Relaxed point defects in CdHg2S4Na2 (Pbcn)

Each is one defect in a periodic cell, named by the atoms that it adds and removes. Nearby atoms may have rearranged, and its site needn't be the most stable one. Unless it was free, the lattice is the bulk crystal's, which may come from another functional.

Hg in place of one S atom (Cd8Hg17Na16S31, charge -1, atomic moments summing to 0.6 μB), loosely relaxed in r2SCAN+rVV10:
72
Lattice="9.6735 -6.6428 0 9.6735 6.6428 0 0 0 12.7511" pbc="T T T"
Na 6.033 1.505 0.051
Na 15.649 1.512 0.051
Na 8.467 4.886 0.076
Hg 10.754 -0.689 1.162
S 13.396 -4.04 1.447
S 1.179 -0.67 1.474
S 13.274 2.62 1.456
S 15.75 -0.868 1.648
S 8.375 2.454 1.637
S 8.346 -4.222 1.678
S 6.109 -0.869 1.653
Hg 3.296 0.814 2.994
Hg 12.913 0.816 3.02
Hg 11.194 4.168 3.032
Hg 11.257 -2.562 3.146
Cd 9.706 -5.808 3.221
Cd 4.849 -2.534 3.161
Cd 14.451 -2.5 3.201
Cd 9.709 0.858 3.207
Hg 8.085 4.115 3.342
Hg 8.207 -2.51 3.358
Hg 6.362 0.788 3.384
Hg 16.043 0.802 3.374
S 3.555 -0.892 4.68
S 10.964 2.477 4.742
S 13.256 -0.807 4.755
S 10.909 -4.351 4.922
S 6.05 -3.992 4.892
S 8.48 -0.666 4.884
S 18.074 -0.695 4.852
S 6 2.627 4.893
Na 13.358 1.592 6.307
Na 10.823 4.842 6.279
Na 10.892 -1.85 6.355
Na 15.809 -1.52 6.422
Na 3.577 1.478 6.351
Na 8.583 -4.91 6.522
Na 6.014 -1.587 6.48
Na 8.432 1.722 6.484
S 13.503 -2.56 7.723
S 1.241 0.44 7.775
S 10.878 0.643 7.912
S 13.31 3.958 7.868
S 6.058 0.818 8.008
S 15.865 0.871 8.002
S 8.408 4.131 7.998
S 8.421 -2.391 8.11
Hg 3.187 -0.664 9.236
Hg 13.028 -0.792 9.277
Hg 11.233 2.575 9.329
Hg 11.319 -3.905 9.49
Cd 4.772 2.509 9.526
Cd 14.549 2.476 9.531
Cd 9.663 5.845 9.534
Cd 9.756 -0.831 9.721
Hg 16.102 -0.806 9.71
Hg 8.113 2.474 9.703
Hg 8.314 -4.124 9.759
Hg 6.289 -0.814 9.778
S 3.703 0.798 11.135
S 13.252 0.821 11.061
S 10.929 4.211 11.081
S 6.1 3.981 11.21
S 5.948 -2.681 11.276
S 8.367 0.694 11.283
S 18.129 0.676 11.289
S 10.826 -1.984 11.763
Na 13.581 -1.643 12.538
Na 10.959 -4.764 12.577
Na 3.614 -1.571 12.611
Na 10.773 1.963 12.588
Na 8.13 -1.961 12.723

Hg in place of one S atom (Cd8Hg17Na16S31, charge -3, atomic moments summing to 0.6 μB), loosely relaxed in r2SCAN+rVV10:
72
Lattice="9.6735 -6.6428 0 9.6735 6.6428 0 0 0 12.7511" pbc="T T T"
Na 8.099 -2.021 0.004
Na 6.134 1.474 0.047
Na 15.58 1.55 0.119
Na 8.451 4.949 0.105
Hg 10.53 -0.701 1.136
S 3.916 2.496 1.432
S 1.168 -0.623 1.524
S 13.345 2.852 1.485
S 8.35 2.581 1.637
S 8.258 -4.26 1.716
S 6.177 -0.839 1.7
S 15.724 -0.823 1.668
Hg 12.658 0.498 2.549
Hg 11.269 -2.718 2.911
Hg 3.294 0.813 3.046
Hg 11.284 4.096 2.958
Cd 4.92 -2.488 3.237
Cd 14.384 -2.491 3.227
Cd 9.688 0.887 3.151
Cd 9.665 -5.773 3.273
Hg 8.283 -2.458 3.319
Hg 8.088 4.217 3.348
Hg 15.834 0.829 3.433
Hg 6.408 0.856 3.383
S 3.582 -0.878 4.748
S 10.876 2.508 4.749
S 13.394 -0.717 4.759
S 8.533 -0.666 4.919
S 18.045 -0.651 4.907
S 6.006 2.647 4.924
S 10.947 -4.4 4.969
S 6.065 -3.969 4.974
Na 11.062 -1.806 6.137
Na 13.281 1.683 6.136
Na 10.784 4.861 6.194
Na 15.784 -1.459 6.374
Na 3.567 1.483 6.382
Na 8.441 1.759 6.432
Na 8.621 -4.874 6.507
Na 6.025 -1.557 6.455
S 13.612 -2.546 7.724
S 1.236 0.347 7.786
S 10.87 0.614 7.934
S 13.31 3.924 7.894
S 6.049 0.817 8.016
S 15.914 0.85 8.045
S 8.372 4.114 8.026
S 8.392 -2.402 8.11
Hg 3.164 -0.667 9.237
Hg 13.031 -0.813 9.282
Hg 11.326 -3.855 9.37
Hg 11.236 2.538 9.365
Cd 14.549 2.437 9.528
Cd 4.752 2.51 9.563
Cd 9.657 5.807 9.561
Cd 9.783 -0.898 9.736
Hg 16.108 -0.843 9.741
Hg 8.102 2.435 9.702
Hg 8.319 -4.148 9.754
Hg 6.298 -0.843 9.755
S 3.733 0.767 11.149
S 13.234 0.8 11.077
S 10.918 4.179 11.111
S 5.953 -2.7 11.261
S 8.394 0.673 11.28
S 18.169 0.676 11.307
S 6.045 3.986 11.271
S 10.769 -2.071 11.789
Na 11.03 -4.793 12.579
Na 3.639 -1.56 12.639
Na 13.477 -1.634 12.672
Na 10.86 1.995 12.726

Hg in place of one Na atom (Cd8Hg17Na15S32, charge +1), relaxed in r2SCAN+rVV10:
72
Lattice="9.6735 -6.6428 0 9.6735 6.6428 0 0 0 12.7511" pbc="T T T"
Na 5.982 1.541 0.047
Na 8.45 4.794 0.033
Na 8.451 -1.753 0.1
Na 15.695 1.532 0.076
S 13.225 -3.946 1.462
S 1.152 -0.713 1.49
S 10.819 -0.664 1.499
S 13.265 2.655 1.505
S 8.402 -4.167 1.708
S 15.794 -0.857 1.705
S 6.015 -0.819 1.678
S 8.204 2.442 1.817
Hg 3.295 0.664 2.733
Hg 11.231 -2.54 2.966
Hg 12.931 0.795 2.998
Hg 11.183 4.074 3.002
Cd 9.627 -5.87 3.199
Cd 4.83 -2.517 3.208
Cd 14.481 -2.495 3.19
Cd 9.666 0.819 3.225
Hg 8.121 -2.495 3.409
Hg 15.989 0.839 3.403
Hg 8.123 4.188 3.426
Hg 6.35 0.814 3.457
S 13.17 -0.87 4.719
S 3.455 -0.804 4.681
S 10.805 -4.124 4.778
S 10.929 2.455 4.76
S 6.011 -3.973 4.929
S 8.358 -0.63 4.911
S 18.115 -0.664 4.963
S 5.702 2.566 5.051
Hg 3.375 1.751 5.84
Na 10.811 -1.708 6.332
Na 13.329 1.54 6.311
Na 10.845 4.855 6.323
Na 8.416 -4.851 6.533
Na 5.97 -1.468 6.506
Na 15.697 -1.546 6.505
Na 8.567 1.74 6.568
S 13.306 -2.659 7.841
S 1.33 0.738 7.797
S 13.315 4.019 7.848
S 10.933 0.678 7.889
S 15.792 0.857 8.024
S 8.441 4.19 8.031
S 8.411 -2.431 8.052
S 6.214 0.861 8.101
Hg 3.362 -0.765 9.349
Hg 12.99 -0.777 9.335
Hg 11.249 -4.079 9.367
Hg 11.246 2.547 9.379
Cd 4.856 2.497 9.537
Cd 14.549 2.528 9.547
Cd 9.742 5.843 9.528
Cd 9.682 -0.781 9.612
Hg 8.183 -4.099 9.774
Hg 6.429 -0.8 9.822
Hg 16.062 -0.789 9.763
Hg 8.165 2.551 9.789
S 10.945 -2.454 11.116
S 3.57 0.868 11.102
S 13.292 0.858 11.09
S 10.959 4.19 11.11
S 18.181 0.663 11.243
S 6.071 -2.664 11.303
S 8.517 0.729 11.338
S 6.055 4 11.266
Na 10.845 -4.867 12.627
Na 3.654 -1.604 12.599
Na 13.327 -1.549 12.607
Na 10.963 1.709 12.604

Cd in place of one S atom (Cd9Hg16Na16S31, charge +2), relaxed in r2SCAN+rVV10:
72
Lattice="9.6735 -6.6428 0 9.6735 6.6428 0 0 0 12.7511" pbc="T T T"
Na 8.554 -1.668 0.046
Na 6.143 1.581 0.097
Na 15.635 1.564 0.075
S 13.5 -3.891 1.331
S 1.294 -0.72 1.345
S 8.307 -4.034 1.498
S 13.266 2.597 1.551
S 6.001 -0.824 1.734
S 10.902 -1.021 1.809
S 16.052 -0.719 1.841
S 8.498 2.493 1.752
Cd 18.634 0.395 2.381
Hg 3.31 0.811 2.62
Hg 12.792 0.621 2.929
Hg 11.192 4.045 2.882
Cd 14.558 -2.481 3.141
Cd 4.706 -2.441 3.247
Cd 9.66 0.712 3.22
Hg 8.165 -2.508 3.321
Hg 6.384 0.854 3.413
Hg 11.21 -3.075 3.492
Hg 15.782 0.962 3.53
Hg 8.24 4.113 3.603
S 13.267 -0.954 4.744
S 3.363 -0.506 4.682
S 10.939 2.46 4.697
S 18.463 -0.389 4.831
S 8.409 -0.757 4.935
S 6.253 2.764 4.882
Cd 10.934 -5.443 4.978
S 5.799 -3.872 5.025
Na 10.848 -1.661 6.342
Na 13.231 1.513 6.297
Na 4.152 1.589 6.44
Na 10.91 4.703 6.37
Na 8.567 1.765 6.465
Na 8.064 -4.856 6.611
Na 6.123 -1.511 6.576
Na 15.619 -1.545 6.558
S 10.845 -5.794 7.634
S 10.904 0.698 7.834
S 13.358 4.091 7.8
S 13.301 -2.645 7.877
S 8.411 4.251 7.948
S 8.403 -2.444 8.048
S 15.647 0.837 8.077
S 6.243 0.938 8.127
Hg 11.237 -4.01 9.237
Hg 11.211 2.534 9.345
Hg 3.324 -0.772 9.352
Hg 12.997 -0.747 9.358
Cd 9.677 5.9 9.443
Cd 9.66 -0.742 9.556
Cd 14.482 2.579 9.571
Cd 4.859 2.566 9.652
Hg 8.147 2.604 9.704
Hg 8.181 -4.053 9.833
Hg 6.393 -0.752 9.826
Hg 16.055 -0.737 9.851
S 10.9 -2.437 11.043
S 3.483 0.904 11.042
S 10.979 4.247 10.992
S 13.212 0.895 11.115
S 18.196 0.67 11.242
S 6.058 -2.616 11.292
S 8.509 0.783 11.273
S 6.064 4.054 11.35
Na 10.889 -4.758 12.61
Na 3.668 -1.601 12.569
Na 13.138 -1.561 12.6
Na 8.585 4.647 12.636
Na 10.893 1.746 12.686

Cd in place of one S atom (Cd9Hg16Na16S31, charge -2), loosely relaxed in r2SCAN+rVV10:
72
Lattice="9.6735 -6.6428 0 9.6735 6.6428 0 0 0 12.7511" pbc="T T T"
Na 6.09 1.479 0.03
Na 15.627 1.512 0.079
Na 8.456 4.93 0.078
Cd 10.786 -0.82 1.291
S 3.851 2.53 1.418
S 1.176 -0.643 1.491
S 13.387 2.75 1.468
S 15.698 -0.844 1.644
S 8.35 2.53 1.609
S 8.277 -4.25 1.705
S 6.18 -0.838 1.688
Hg 12.517 0.773 2.798
Hg 3.302 0.813 3.012
Hg 11.222 4.192 3.041
Hg 11.213 -2.758 3.069
Cd 9.662 -5.792 3.239
Cd 4.9 -2.5 3.206
Cd 14.357 -2.473 3.198
Cd 9.686 0.951 3.17
Hg 8.209 -2.486 3.345
Hg 8.043 4.181 3.316
Hg 15.84 0.823 3.384
Hg 6.379 0.85 3.385
S 3.584 -0.879 4.716
S 13.311 -0.691 4.689
S 10.919 2.556 4.79
S 6.091 -3.975 4.934
S 18.066 -0.684 4.865
S 8.549 -0.639 4.862
S 5.978 2.665 4.895
S 10.944 -4.443 4.98
Na 11.044 -1.822 6.218
Na 13.339 1.656 6.209
Na 10.794 4.884 6.281
Na 15.843 -1.465 6.364
Na 3.586 1.475 6.378
Na 8.611 -4.901 6.508
Na 5.996 -1.59 6.488
Na 8.415 1.725 6.468
S 13.651 -2.539 7.658
S 1.231 0.412 7.828
S 10.873 0.604 7.929
S 13.305 3.932 7.896
S 6.066 0.804 8.01
S 15.894 0.869 8.021
S 8.399 4.106 8.028
S 8.407 -2.397 8.114
Hg 13.037 -0.819 9.226
Hg 3.166 -0.664 9.243
Hg 11.233 2.536 9.348
Hg 11.35 -3.776 9.382
Cd 14.534 2.438 9.544
Cd 4.762 2.509 9.515
Cd 9.663 5.813 9.57
Hg 8.316 -4.151 9.739
Hg 16.114 -0.836 9.7
Hg 8.121 2.434 9.72
Cd 9.804 -0.899 9.757
Hg 6.295 -0.842 9.767
S 3.722 0.796 11.135
S 13.238 0.762 11.06
S 10.924 4.171 11.103
S 6.1 3.968 11.216
S 5.917 -2.695 11.271
S 8.4 0.66 11.299
S 18.17 0.695 11.306
S 10.737 -1.999 11.895
Na 13.561 -1.7 12.534
Na 11.012 -4.763 12.553
Na 3.606 -1.573 12.629
Na 8.077 -2.031 12.733
Na 10.865 1.964 12.68

Cd in place of one S atom (Cd9Hg16Na16S31, charge -4), loosely relaxed in r2SCAN+rVV10:
72
Lattice="9.6735 -6.6428 0 9.6735 6.6428 0 0 0 12.7511" pbc="T T T"
Na 8.029 -2.032 0.002
Na 10.893 1.966 0.031
Na 6.181 1.495 0.064
Na 8.502 4.963 0.125
Na 15.533 1.567 0.212
Cd 10.502 -0.841 1.156
S 3.965 2.48 1.435
S 13.323 2.963 1.516
S 1.174 -0.583 1.592
S 8.268 -4.219 1.747
S 6.179 -0.796 1.713
S 15.885 -0.795 1.695
S 8.33 2.648 1.665
Hg 12.856 0.231 2.011
Hg 11.327 -2.723 2.93
Hg 11.309 4.027 2.934
Hg 3.328 0.782 3.027
Cd 9.708 0.804 3.069
Cd 14.425 -2.455 3.192
Cd 9.656 -5.725 3.326
Cd 4.959 -2.455 3.257
Hg 8.316 -2.407 3.339
Hg 6.478 0.892 3.402
Hg 8.128 4.285 3.381
Hg 15.761 0.795 3.546
S 13.525 -0.649 4.729
S 10.777 2.472 4.74
S 3.586 -0.863 4.778
S 5.989 2.667 4.943
S 10.948 -4.329 5.02
S 6.065 -3.929 5.016
S 8.471 -0.676 5.012
S 18.081 -0.611 4.98
Na 11.177 -1.665 6.033
Na 13.21 1.749 5.99
Na 10.788 4.824 6.165
Na 15.776 -1.423 6.353
Na 3.568 1.508 6.365
Na 8.407 1.778 6.383
Na 8.63 -4.785 6.519
Na 6.004 -1.527 6.45
S 13.664 -2.548 7.726
S 1.226 0.293 7.769
S 13.283 3.904 7.906
S 10.833 0.592 7.953
S 8.356 4.087 8.038
S 6.021 0.817 8.05
S 15.951 0.849 8.078
S 8.293 -2.398 8.173
Hg 11.273 -3.822 9.217
Hg 13.024 -0.807 9.243
Hg 3.144 -0.665 9.24
Hg 11.238 2.523 9.377
Cd 14.541 2.419 9.523
Cd 4.725 2.509 9.582
Cd 9.649 5.781 9.562
Hg 16.105 -0.867 9.748
Hg 8.1 2.396 9.705
Hg 8.293 -4.163 9.796
Hg 6.28 -0.871 9.767
Cd 9.777 -0.937 9.751
S 13.215 0.785 11.054
S 10.901 4.157 11.133
S 3.671 0.792 11.152
S 5.874 -2.706 11.288
S 8.404 0.651 11.305
S 18.197 0.657 11.328
S 6.05 3.97 11.28
S 10.703 -2.137 11.797
Na 10.971 -4.824 12.58
Na 13.437 -1.765 12.592
Na 3.613 -1.508 12.659

Cd in place of one S atom (Cd9Hg16Na16S31, charge +1, atomic moments summing to 0.6 μB), relaxed in r2SCAN+rVV10:
72
Lattice="9.6735 -6.6428 0 9.6735 6.6428 0 0 0 12.7511" pbc="T T T"
Na 8.539 -1.646 0.067
Na 6.162 1.54 0.091
Na 15.661 1.61 0.11
S 13.531 -3.927 1.308
S 1.246 -0.705 1.342
S 8.387 -4.041 1.504
S 13.287 2.663 1.526
S 10.926 -0.808 1.627
S 6.069 -0.857 1.705
S 8.425 2.487 1.724
S 16.02 -0.703 1.802
Cd 18.569 0.35 2.423
Hg 3.226 0.873 2.703
Hg 12.768 0.66 2.867
Hg 11.15 4.068 2.876
Cd 14.56 -2.488 3.132
Cd 4.716 -2.413 3.247
Cd 9.619 0.733 3.174
Hg 8.233 -2.542 3.348
Hg 11.306 -2.962 3.415
Hg 6.331 0.814 3.393
Hg 15.745 0.925 3.56
Hg 8.166 4.031 3.672
S 13.384 -0.841 4.725
S 3.347 -0.571 4.654
S 10.934 2.459 4.674
S 8.472 -0.757 4.931
S 18.416 -0.448 4.853
S 6.099 2.664 4.909
Cd 10.776 -5.315 5.01
S 5.862 -3.849 5.006
Na 10.938 -1.656 6.275
Na 13.251 1.576 6.274
Na 10.904 4.739 6.33
Na 8.547 1.762 6.445
Na 15.678 -1.547 6.527
Na 4.017 1.491 6.491
Na 8.077 -4.859 6.607
Na 6.138 -1.51 6.56
S 1.235 0.803 7.724
S 10.906 0.702 7.82
S 13.358 4.093 7.809
S 13.32 -2.643 7.87
S 8.42 -2.458 8.042
S 8.426 4.253 7.957
S 15.661 0.836 8.076
S 6.213 0.926 8.108
Hg 11.239 -4.034 9.304
Hg 3.307 -0.777 9.379
Hg 13.013 -0.758 9.359
Hg 11.214 2.52 9.359
Cd 9.676 -0.76 9.534
Cd 9.712 5.881 9.49
Cd 4.853 2.561 9.649
Cd 14.484 2.577 9.565
Hg 8.142 2.596 9.692
Hg 8.173 -4.06 9.829
Hg 6.393 -0.756 9.816
Hg 16.071 -0.742 9.851
S 10.981 4.206 11.033
S 10.911 -2.421 11.068
S 3.541 0.887 11.089
S 13.221 0.896 11.104
S 8.5 0.763 11.239
S 6.066 -2.624 11.283
S 18.182 0.67 11.255
S 6.065 4.045 11.345
Na 3.673 -1.602 12.613
Na 13.169 -1.538 12.623
Na 10.895 -4.754 12.652
Na 10.874 1.657 12.722
Na 8.578 4.64 12.669

Cd in place of one S atom (Cd9Hg16Na16S31, charge -3, atomic moments summing to 0.5 μB), loosely relaxed in r2SCAN+rVV10:
72
Lattice="9.6735 -6.6428 0 9.6735 6.6428 0 0 0 12.7511" pbc="T T T"
Na 8.066 -2.033 0.004
Na 6.123 1.493 0.045
Na 15.593 1.544 0.131
Na 8.463 4.942 0.107
Cd 10.627 -0.881 1.205
S 3.897 2.508 1.438
S 1.178 -0.611 1.539
S 13.372 2.895 1.494
S 8.374 2.573 1.634
S 8.262 -4.25 1.734
S 6.191 -0.809 1.706
S 15.739 -0.82 1.655
Hg 12.644 0.482 2.395
Hg 11.311 4.076 2.943
Hg 11.245 -2.766 3.015
Hg 3.339 0.789 3.024
Cd 9.736 0.849 3.129
Cd 4.951 -2.469 3.245
Cd 14.395 -2.48 3.213
Cd 9.672 -5.768 3.284
Hg 8.123 4.213 3.344
Hg 8.248 -2.458 3.352
Hg 6.457 0.88 3.392
Hg 15.809 0.811 3.453
S 13.413 -0.667 4.694
S 10.852 2.512 4.749
S 3.595 -0.871 4.753
S 8.53 -0.659 4.941
S 18.046 -0.648 4.905
S 6.006 2.667 4.924
S 10.946 -4.396 5.015
S 6.08 -3.961 4.982
Na 11.124 -1.751 6.139
Na 13.257 1.712 6.09
Na 10.789 4.863 6.187
Na 15.786 -1.437 6.346
Na 3.59 1.488 6.377
Na 8.42 1.766 6.429
Na 8.611 -4.857 6.523
Na 6.005 -1.542 6.465
S 13.651 -2.531 7.698
S 1.219 0.338 7.792
S 10.853 0.604 7.942
S 13.297 3.921 7.905
S 6.045 0.824 8.033
S 15.91 0.858 8.047
S 8.369 4.101 8.044
S 8.332 -2.395 8.139
Hg 3.151 -0.66 9.241
Hg 11.295 -3.798 9.264
Hg 13.022 -0.809 9.256
Hg 11.232 2.541 9.356
Cd 14.537 2.431 9.54
Cd 4.735 2.518 9.553
Cd 9.651 5.803 9.574
Cd 9.775 -0.913 9.749
Hg 16.104 -0.854 9.718
Hg 8.107 2.419 9.726
Hg 8.295 -4.156 9.768
Hg 6.285 -0.85 9.76
S 3.688 0.801 11.14
S 13.225 0.783 11.075
S 10.908 4.168 11.119
S 5.901 -2.686 11.281
S 8.408 0.661 11.313
S 18.174 0.68 11.322
S 6.06 3.977 11.255
S 10.734 -2.089 11.812
Na 10.997 -4.805 12.568
Na 13.515 -1.66 12.626
Na 3.599 -1.533 12.634
Na 10.886 1.952 12.714

Cd in place of one S atom (Cd9Hg16Na16S31, charge +3, atomic moments summing to 0.7 μB), relaxed in r2SCAN+rVV10:
72
Lattice="9.6735 -6.6428 0 9.6735 6.6428 0 0 0 12.7511" pbc="T T T"
Na 8.379 -1.645 0.023
Na 15.665 1.555 0.04
Na 6.091 1.601 0.093
S 1.281 -0.729 1.335
S 13.437 -3.886 1.36
S 8.333 -4.022 1.487
S 13.281 2.58 1.553
S 5.976 -0.811 1.728
S 8.486 2.479 1.733
S 16.016 -0.742 1.834
S 11.021 -1.016 1.902
Cd 18.645 0.403 2.383
Hg 3.297 0.775 2.618
Hg 11.194 4.045 2.869
Hg 12.786 0.689 3.01
Cd 14.558 -2.506 3.159
Cd 4.712 -2.445 3.245
Cd 9.606 0.711 3.21
Hg 8.163 -2.525 3.332
Hg 6.352 0.852 3.422
Hg 11.207 -3.172 3.549
Hg 15.798 0.962 3.5
Hg 8.233 4.104 3.566
S 13.138 -1.012 4.734
S 3.361 -0.538 4.687
S 10.989 2.415 4.655
S 18.428 -0.419 4.82
S 8.387 -0.755 4.925
S 6.242 2.761 4.893
Cd 10.923 -5.525 5.007
S 5.826 -3.887 5.006
Na 10.77 -1.662 6.374
Na 13.276 1.498 6.36
Na 4.132 1.578 6.45
Na 10.918 4.652 6.376
Na 8.567 1.745 6.486
Na 8.095 -4.83 6.612
Na 15.728 -1.556 6.583
Na 6.106 -1.52 6.577
S 10.835 -5.779 7.643
S 13.282 -2.598 7.828
S 10.914 0.703 7.838
S 13.363 4.09 7.794
S 8.453 4.237 7.949
S 8.395 -2.418 8.072
S 6.252 0.948 8.113
S 15.677 0.853 8.066
Hg 11.251 -4.002 9.25
Hg 3.321 -0.765 9.336
Hg 11.217 2.545 9.338
Hg 12.979 -0.747 9.381
Cd 9.678 5.905 9.452
Cd 9.655 -0.718 9.571
Cd 4.873 2.586 9.603
Cd 14.483 2.58 9.564
Hg 8.155 2.605 9.715
Hg 8.184 -4.055 9.823
Hg 6.385 -0.739 9.816
Hg 16.051 -0.721 9.841
S 10.979 -2.379 11.03
S 3.459 0.946 10.993
S 10.993 4.254 10.987
S 13.24 0.904 11.121
S 18.209 0.689 11.246
S 6.036 -2.6 11.285
S 8.499 0.786 11.293
S 6.084 4.051 11.318
Na 10.892 -4.714 12.614
Na 3.653 -1.58 12.551
Na 13.267 -1.533 12.616
Na 8.602 4.642 12.617
Na 10.91 1.768 12.653

Cd in place of one Na atom (Cd9Hg16Na15S32, charge +1), relaxed in r2SCAN+rVV10:
72
Lattice="9.6735 -6.6428 0 9.6735 6.6428 0 0 0 12.7511" pbc="T T T"
Na 8.485 -1.786 0.093
Na 5.989 1.534 0.078
Na 15.71 1.559 0.075
Na 8.481 4.869 0.054
S 13.295 -3.976 1.441
S 1.215 -0.691 1.513
S 10.867 -0.701 1.524
S 13.29 2.659 1.492
S 8.45 -4.195 1.715
S 15.813 -0.855 1.673
S 6.099 -0.849 1.686
S 8.309 2.442 1.734
Hg 3.311 0.733 2.838
Hg 11.275 -2.54 3.045
Hg 12.974 0.803 2.992
Hg 11.207 4.07 2.988
Cd 4.866 -2.517 3.201
Cd 14.499 -2.499 3.172
Cd 9.684 0.808 3.221
Cd 9.72 -5.832 3.258
Hg 8.175 -2.511 3.401
Hg 6.376 0.809 3.435
Hg 16.042 0.827 3.38
Hg 8.151 4.177 3.364
S 13.224 -0.853 4.716
S 3.528 -0.785 4.734
S 10.951 2.455 4.746
S 11.033 -4.19 4.805
S 6.035 -3.993 4.913
S 8.424 -0.662 4.916
S 18.13 -0.681 4.929
S 5.785 2.587 4.986
Cd 3.627 1.485 6.186
Na 10.862 -1.754 6.309
Na 13.331 1.542 6.297
Na 10.852 4.824 6.304
Na 8.485 -4.86 6.484
Na 6.009 -1.6 6.468
Na 15.685 -1.539 6.457
Na 8.448 1.763 6.487
S 13.321 -2.687 7.82
S 1.365 0.716 7.792
S 10.891 0.67 7.846
S 5.965 0.856 7.944
S 13.276 3.991 7.864
S 8.387 -2.444 8.009
S 15.794 0.857 8.014
S 8.42 4.196 8.002
Hg 12.953 -0.796 9.307
Hg 11.222 -4.103 9.369
Hg 3.315 -0.818 9.406
Hg 11.23 2.507 9.37
Cd 9.722 5.833 9.519
Cd 9.659 -0.804 9.551
Cd 4.827 2.51 9.597
Cd 14.525 2.502 9.554
Hg 8.143 -4.099 9.744
Hg 6.362 -0.774 9.704
Hg 16.034 -0.787 9.748
Hg 8.157 2.57 9.756
S 10.932 -2.447 11.085
S 13.239 0.84 11.071
S 3.55 0.853 11.122
S 10.921 4.16 11.1
S 6.079 -2.637 11.238
S 8.38 0.678 11.225
S 18.194 0.677 11.221
S 6.067 4.008 11.265
Na 3.658 -1.593 12.635
Na 13.317 -1.548 12.635
Na 10.86 1.717 12.642
Na 10.854 -4.855 12.66

One interstitial Na atom (Cd16Hg32Na33S64, charge +1), relaxed in r2SCAN+rVV10:
145
Lattice="-9.6735 0 12.7511 -9.6735 0 -12.7511 -9.6735 -13.2856 0" pbc="T T T"
Na -13.315 -5.09 -12.666
Hg -17.799 -9.163 -9.743
Hg -15.956 -5.82 -9.728
Cd -14.498 -9.139 -9.555
Cd -19.325 -12.491 -9.534
Hg -12.928 -5.839 -9.363
Hg -11.208 -2.519 -9.359
S -18.094 -10.802 -8.017
S -15.771 -7.49 -8.007
S -13.274 -3.994 -7.841
S -10.895 -0.67 -7.842
Na -15.723 -11.701 -6.487
Na -8.493 -1.764 -6.462
Na -18.172 -8.403 -6.448
Na -15.65 -5.097 -6.438
Na -20.537 -11.521 -6.271
Na -13.337 -8.177 -6.318
Na -10.852 -4.876 -6.295
Na -13.325 -1.552 -6.286
S -18.138 -12.602 -4.913
S -15.739 -9.282 -4.916
S -8.447 -5.973 -4.921
S -18.153 -5.945 -4.907
S -15.731 -2.639 -4.912
S -6.035 -2.632 -4.908
S -10.941 -9.089 -4.841
S -10.949 -2.454 -4.751
S -22.906 -12.425 -4.738
S -13.24 -12.421 -4.718
S -20.634 -9.096 -4.731
S -13.22 -5.798 -4.726
Hg -11.27 -10.935 -3.353
Hg -17.842 -10.747 -3.404
Hg -16.061 -7.431 -3.406
Hg -17.823 -4.095 -3.392
Hg -8.155 -4.124 -3.41
Hg -16.024 -0.798 -3.397
Hg -6.418 -0.803 -3.389
Cd -9.642 -7.507 -3.253
Cd -24.164 -10.759 -3.21
Cd -14.584 -10.78 -3.187
Cd -19.358 -7.439 -3.199
Cd -14.516 -4.137 -3.217
Cd -9.691 -0.805 -3.212
Hg -20.894 -10.752 -2.997
Hg -12.984 -7.472 -3.01
Hg -11.229 -4.109 -3.028
Hg -12.962 -0.789 -3.002
Hg -3.351 -0.828 -3.013
S -25.414 -12.434 -1.671
S -15.819 -12.44 -1.654
S -18.096 -9.102 -1.666
S -8.35 -9.109 -1.663
S -15.829 -5.761 -1.684
S -6.097 -5.783 -1.662
S -8.406 -2.467 -1.684
S -18.073 -2.441 -1.65
S -10.879 -6.009 -1.582
S -20.57 -12.612 -1.493
S -10.885 -12.493 -1.523
S -22.965 -9.281 -1.486
S -13.419 -9.282 -1.484
S -20.57 -5.956 -1.479
S -13.278 -2.663 -1.505
S -3.636 -2.632 -1.465
Na -10.843 -9.662 -0.668
Na -27.639 -11.616 -0.106
Na -18.169 -11.52 -0.105
Na -15.78 -8.176 -0.101
Na -18.197 -4.849 -0.092
Na -8.366 -4.812 -0.098
Na -15.685 -1.561 -0.097
Na -6.042 -1.548 -0.078
Na -13.44 -11.797 0.066
Na -22.982 -11.746 0.078
Na -20.551 -8.414 0.077
Na -13.533 -5.032 0.061
Na -10.847 -1.81 0.076
Na -20.539 -1.737 0.082
Na -10.952 -6.955 0.9
S -25.39 -10.631 1.486
S -15.739 -10.642 1.472
S -18.148 -7.306 1.47
S -8.358 -7.263 1.546
S -15.78 -3.976 1.505
S -6.022 -3.982 1.499
S -18.145 -0.661 1.479
S -8.46 -0.704 1.463
S -20.625 -10.827 1.643
S -20.625 -4.162 1.649
S -10.978 -10.836 1.725
S -22.902 -7.493 1.655
S -13.421 -7.452 1.676
S -10.87 -4.248 1.669
S -13.216 -0.891 1.655
S -3.558 -0.841 1.658
Hg -25.705 -12.476 2.999
Hg -16.039 -12.484 2.992
Hg -17.834 -9.169 2.96
Hg -16.101 -5.848 3.003
Hg -17.825 -2.512 3.004
Hg -8.106 -2.487 3.039
Cd -19.337 -12.485 3.152
Cd -14.571 -9.184 3.232
Cd -19.351 -5.812 3.184
Cd -14.53 -2.499 3.2
Cd -4.811 -2.493 3.212
Hg -22.635 -12.503 3.372
Hg -12.969 -12.489 3.404
Hg -20.887 -9.164 3.367
Hg -11.222 -9.178 3.437
Cd -9.501 -5.764 3.359
Hg -11.209 -2.566 3.384
Hg -13.046 -5.858 3.457
S -18.063 -10.829 4.694
S -15.801 -7.491 4.746
S -18.087 -4.168 4.736
S -15.793 -0.84 4.73
S -6.101 -0.839 4.731
S -8.323 -4.096 4.821
S -22.965 -10.657 4.89
S -13.282 -10.622 4.908
S -20.56 -7.315 4.879
S -10.914 -7.277 4.878
S -13.285 -3.964 4.915
S -10.873 -0.692 4.87
Na -18.143 -8.406 6.246
Na -15.689 -11.726 6.29
Na -20.477 -11.476 6.284
Na -15.698 -5.079 6.291
Na -8.492 -1.712 6.318
Na -13.312 -1.531 6.446
Na -13.338 -8.185 6.484
Na -10.867 -4.839 6.507
S -15.727 -9.281 7.843
S -18.155 -12.59 7.85
S -13.23 -5.773 8.026
S -10.974 -2.424 8.061
Hg -16.021 -7.411 9.334
Hg -17.79 -10.751 9.351
Cd -14.511 -4.124 9.556
Cd -9.663 -0.801 9.585
Hg -12.962 -7.424 9.763
Hg -11.216 -4.104 9.77
Na -15.654 -8.178 12.658
